Relaxed structures: Pm-3m ScAl3(110) on F-43m CdS(110)

1 cell of ScAl3(110) on 1 of CdS(110), with [001] along [1-10]; the film is strained by +1.6% and +1.6% in the plane and −0.5% along its normal. The learned potential PET-MAD placed the film on the substrate, for up to three pairs of terminations. DFT then relaxed up to 6 Å on each side of the interface, with the rest of the substrate held and the rest of the film rigid, and the same atoms of each slab alone.

The interface (12 Al, 11 Cd, 11 S and 4 Sc atoms), relaxed in r2SCAN+rVV10:
38
Lattice="4.1451 0 0 0 5.862 0 0 0 46.08" pbc="T T F"
S 2.08 1.59 6.505
Cd 0.007 0.443 7.154
Cd 2.078 2.965 8.602
S 0.005 4.418 8.771
S 2.076 1.511 10.743
Cd 0.003 0.048 10.837
Cd 2.072 2.931 12.847
S 0 4.396 12.847
Cd 0 0 14.92
S 2.072 1.466 14.92
Cd 2.072 2.931 16.992
S 0 4.396 16.992
Cd 0 0 19.065
S 2.072 1.466 19.065
Cd 2.072 2.931 21.137
S 0 4.396 21.137
Cd 4.13 0.039 23.165
S 2.059 1.478 23.219
S 0.007 4.347 25.166
Cd 2.079 2.862 25.351
Cd 3.93 5.428 27.364
S 2.222 1.608 27.524
Sc 0.225 1.913 29.344
Al 0.257 4.828 29.837
Al 2.31 3.37 31.034
Al 2.308 0.482 31.061
Al 0.233 1.928 32.483
Sc 0.227 4.862 32.588
Al 2.302 0.493 33.915
Al 2.301 3.369 33.912
Sc 0.23 1.931 35.411
Al 0.23 4.862 35.393
Al 2.304 0.474 36.844
Al 2.303 3.389 36.843
Sc 0.23 4.862 38.241
Al 0.227 1.931 38.475
Al 2.304 0.537 39.623
Al 2.305 3.321 39.624

The strained slab of Pm-3m ScAl3(110) alone (12 Al and 4 Sc atoms), relaxed in r2SCAN+rVV10:
16
Lattice="4.1451 0 0 0 5.862 0 0 0 23.04" pbc="T T F"
Sc 0.236 1.933 6.532
Al 0.235 4.864 6.529
Al 2.308 0.458 7.904
Al 2.308 3.408 7.903
Al 0.235 1.932 9.402
Sc 0.236 4.863 9.436
Al 2.308 0.481 10.806
Al 2.308 3.382 10.805
Sc 0.236 1.931 12.294
Al 0.236 4.861 12.276
Al 2.31 0.473 13.726
Al 2.309 3.389 13.725
Sc 0.236 4.861 15.123
Al 0.233 1.93 15.357
Al 2.31 0.537 16.505
Al 2.311 3.321 16.506

The interface (12 Al, 11 Cd, 11 S and 4 Sc atoms), relaxed in r2SCAN+rVV10:
38
Lattice="4.1451 0 0 0 5.862 0 0 0 46.08" pbc="T T F"
S 2.08 1.59 6.67
Cd 0.007 0.443 7.318
Cd 2.078 2.965 8.767
S 0.005 4.418 8.936
S 2.076 1.511 10.907
Cd 0.003 0.048 11.001
Cd 2.072 2.931 13.012
S 0 4.396 13.012
Cd 0 0 15.084
S 2.072 1.466 15.084
Cd 2.072 2.931 17.157
S 0 4.396 17.157
Cd 0 0 19.229
S 2.072 1.466 19.229
Cd 2.072 2.931 21.302
S 0 4.396 21.302
S 2.07 1.435 23.339
Cd 4.142 5.855 23.388
Cd 2.076 2.937 25.342
S 0 4.403 25.456
S 2.014 1.761 27.601
Cd 4.115 4.924 27.936
Al 2.043 0.325 29.434
Al 2.039 3.281 29.356
Al 4.112 1.819 30.726
Sc 4.113 4.735 30.817
Al 2.04 0.345 32.217
Al 2.04 3.246 32.191
Sc 4.112 1.801 33.654
Al 4.112 4.734 33.66
Al 2.039 0.344 35.13
Al 2.039 3.262 35.127
Sc 4.111 4.735 36.501
Al 4.111 1.804 36.563
Al 2.039 0.323 38.058
Al 2.039 3.29 38.057
Sc 4.109 1.808 39.429
Al 4.111 4.739 39.411

The strained slab of Pm-3m ScAl3(110) alone (12 Al and 4 Sc atoms), relaxed in r2SCAN+rVV10:
16
Lattice="4.1451 0 0 0 5.862 0 0 0 23.04" pbc="T T F"
Al 2.041 0.404 6.528
Al 2.041 3.208 6.528
Al 4.113 1.806 7.685
Sc 4.113 4.737 7.894
Al 2.041 0.353 9.299
Al 2.041 3.26 9.299
Sc 4.114 1.807 10.741
Al 4.114 4.738 10.729
Al 2.042 0.348 12.208
Al 2.042 3.266 12.206
Al 4.113 1.808 13.641
Sc 4.113 4.738 13.579
Al 2.042 0.327 15.136
Al 2.042 3.293 15.135
Sc 4.112 1.812 16.508
Al 4.114 4.743 16.49
